Relaxed surfaces of Cs2PbC14Bi6 (P-3)

Miller indices refer to the conventional cell with roughly a = 6.5 Å, c = 12.8 Å. A slab's termination, or an adsorbate's site, needn't be the most stable one. Unless it was free, the lattice is the bulk crystal's, which may come from another functional.

A (01-11) slab (18 Bi, 42 C, 6 Cs and 3 Pb atoms), relaxed in r2SCAN+rVV10 with the first 31 atoms held:
69
Lattice="6.5218 0 0 -3.2609 14.5543 0 0 0 31.5008" pbc="T T F"
Bi 1.761 5.962 12.497
Bi 4.758 5.964 12.501
C 0.466 1.986 12.651
C 1.864 2.088 12.9
C 4.658 2.296 13.395
C -0.466 2.398 13.645
Bi -1.497 12.974 13.795
Bi 1.5 12.976 13.799
C 2.329 2.609 14.139
Cs 3.261 9.087 14.33
C 3.727 2.714 14.387
C 0 2.915 14.886
C 1.398 3.024 15.132
Bi 0.002 7.147 15.312
C 4.193 3.239 15.625
Pb 0 10.565 15.75
C 5.59 3.337 15.876
Bi -0.002 13.983 16.189
C 1.863 3.552 16.369
C 3.261 3.661 16.615
C -0.466 3.862 17.114
Cs 3.261 12.043 17.171
C 0.931 3.966 17.362
Bi -1.5 8.154 17.702
Bi 1.497 8.155 17.706
C 3.727 4.178 17.856
C 5.124 4.279 18.105
C 1.397 4.488 18.601
C 2.795 4.589 18.85
Bi 1.5 0.614 19.004
Bi 5.024 0.612 19
Bi -2.063 12.062 7.155
Bi 1.252 13.411 7.522
Bi 2.156 10.622 8.288
Cs 0.02 6.904 8.69
C -1.828 13.796 8.66
C -0.485 14.045 8.864
C 2.323 14.395 9.255
C -2.809 14.475 9.47
C 3.25 0.31 9.914
C 4.67 0.457 10.124
Bi 3.272 4.858 10.143
C 0.925 0.726 10.575
Pb 3.246 7.917 10.625
Cs -0.693 11.222 10.669
C 2.321 0.895 10.804
C 5.127 1.18 11.261
C -0.001 1.325 11.476
C 2.792 1.589 11.956
C 4.19 1.707 12.193
C -0.929 4.869 19.308
C 0.469 4.986 19.545
C 3.262 5.251 20.024
C 4.655 5.395 20.239
C 0.94 5.681 20.696
Cs 0.693 9.908 20.832
C 2.335 5.849 20.926
Pb 3.275 13.213 20.876
Bi -0.011 1.718 21.358
C 5.112 6.119 21.377
C 0.011 6.265 21.587
C 2.809 6.654 22.03
C 4.199 6.735 22.246
C 0.485 7.084 22.636
C 1.828 7.333 22.841
Cs -0.02 14.225 22.811
Bi -2.156 10.507 23.213
Bi -1.252 7.719 23.979
Bi 2.063 9.068 24.346

A (01-11) slab (24 Bi, 56 C, 8 Cs and 4 Pb atoms), relaxed in r2SCAN+rVV10 with the first 30 atoms held:
92
Lattice="6.5218 0 0 -3.2609 14.5543 0 0 0 36.7062" pbc="T T F"
C 1.398 3.024 15.132
Bi 0.002 7.147 15.312
C 4.193 3.239 15.625
Pb 0 10.565 15.75
C 5.59 3.337 15.876
Bi -0.002 13.983 16.189
C 1.863 3.552 16.369
C 3.261 3.661 16.615
C -0.466 3.862 17.114
Cs 3.261 12.043 17.171
C 0.931 3.966 17.362
Bi -1.5 8.154 17.702
Bi 1.497 8.155 17.706
C 3.727 4.178 17.856
C 5.124 4.279 18.105
C 1.397 4.488 18.601
C 2.795 4.589 18.85
Bi 1.5 0.614 19.004
Bi 5.024 0.612 19
C -0.931 4.801 19.345
Cs 0 11.279 19.535
C 0.466 4.906 19.592
C 3.261 5.106 20.092
C 4.658 5.216 20.338
Bi 3.263 9.339 20.517
C 0.932 5.43 20.831
Pb 3.261 12.757 20.956
C 2.329 5.529 21.081
Bi -0.002 1.62 21.394
C 5.124 5.743 21.574
Bi -2.079 11.936 7.225
Bi 1.251 13.273 7.592
Cs 0.465 6.769 8.252
Bi 2.172 10.516 8.453
C -1.828 13.663 8.727
C -0.485 13.917 8.93
C 2.322 14.251 9.331
C -2.809 14.328 9.548
Bi 3.769 4.626 9.726
C 3.25 0.168 9.99
C 4.67 0.309 10.204
Pb 3.709 7.702 10.159
C 0.925 0.568 10.661
Cs -0.728 11.171 10.753
C 2.32 0.743 10.888
C 5.126 1.03 11.342
C -0.002 1.163 11.563
Bi 2.09 5.773 11.91
C 2.79 1.453 12.029
Bi 5.103 5.786 12.14
C 4.189 1.582 12.26
C 0.465 1.841 12.727
C 1.862 1.973 12.963
C 4.656 2.216 13.44
C -0.466 2.331 13.679
Bi 1.418 12.846 13.819
Bi -1.586 12.919 13.941
Cs 3.238 8.974 13.958
C 2.329 2.58 14.16
C 3.726 2.69 14.402
C 0 2.905 14.894
C 0 5.862 21.812
C 2.796 6.077 22.305
C 4.193 6.188 22.546
Cs 0.023 14.348 22.748
Bi -1.675 10.402 22.766
Bi 1.842 10.476 22.887
C 0.466 6.437 23.028
C 1.865 6.551 23.266
C 4.66 6.794 23.743
C -0.465 6.926 23.98
C 2.333 7.185 24.446
Bi 1.419 2.981 24.567
C 3.732 7.314 24.677
Bi 4.432 2.995 24.796
C 0.002 7.604 25.143
C 1.396 7.737 25.364
C 4.202 8.025 25.818
C -0.925 8.199 26.046
Cs -2.533 12.151 25.953
Pb 2.813 1.065 26.547
C 1.852 8.458 26.503
C 3.272 8.599 26.716
Bi 2.752 4.141 26.98
C -0.452 8.993 27.158
C 0.939 9.071 27.375
C 3.746 9.404 27.776
C -1.433 9.658 27.979
Bi 1.089 12.806 28.254
Cs 6.057 1.998 28.454
Bi 2.01 10.049 29.114
Bi -1.182 11.386 29.482

A (0001) slab (6 Bi, 14 C, 2 Cs and 1 Pb atoms), relaxed in r2SCAN+rVV10 with the first 5 atoms held:
23
Lattice="6.5218 0 0 -3.2609 5.6481 0 0 0 26.075" pbc="T T F"
Pb 0 0 11.17
Cs 0 3.765 11.981
Bi 1.5 0.863 14.149
Bi 5.024 0.867 14.149
Bi 3.258 3.918 14.149
Bi 0.003 1.719 8.195
Bi -1.774 4.786 8.195
Bi 1.771 4.791 8.195
Cs 3.261 1.883 10.362
C 5.124 0.269 17.902
C 3.726 0.538 17.897
C 0.931 1.076 17.902
C -0.466 1.345 17.902
C 3.261 1.883 17.898
C 1.863 2.152 17.897
C -0.932 2.689 17.894
C 4.193 2.958 17.897
C 1.398 3.497 17.894
C 0 3.765 17.89
C 3.727 4.304 17.902
C 2.329 4.572 17.902
C -0.466 5.11 17.894
C -1.863 5.379 17.902
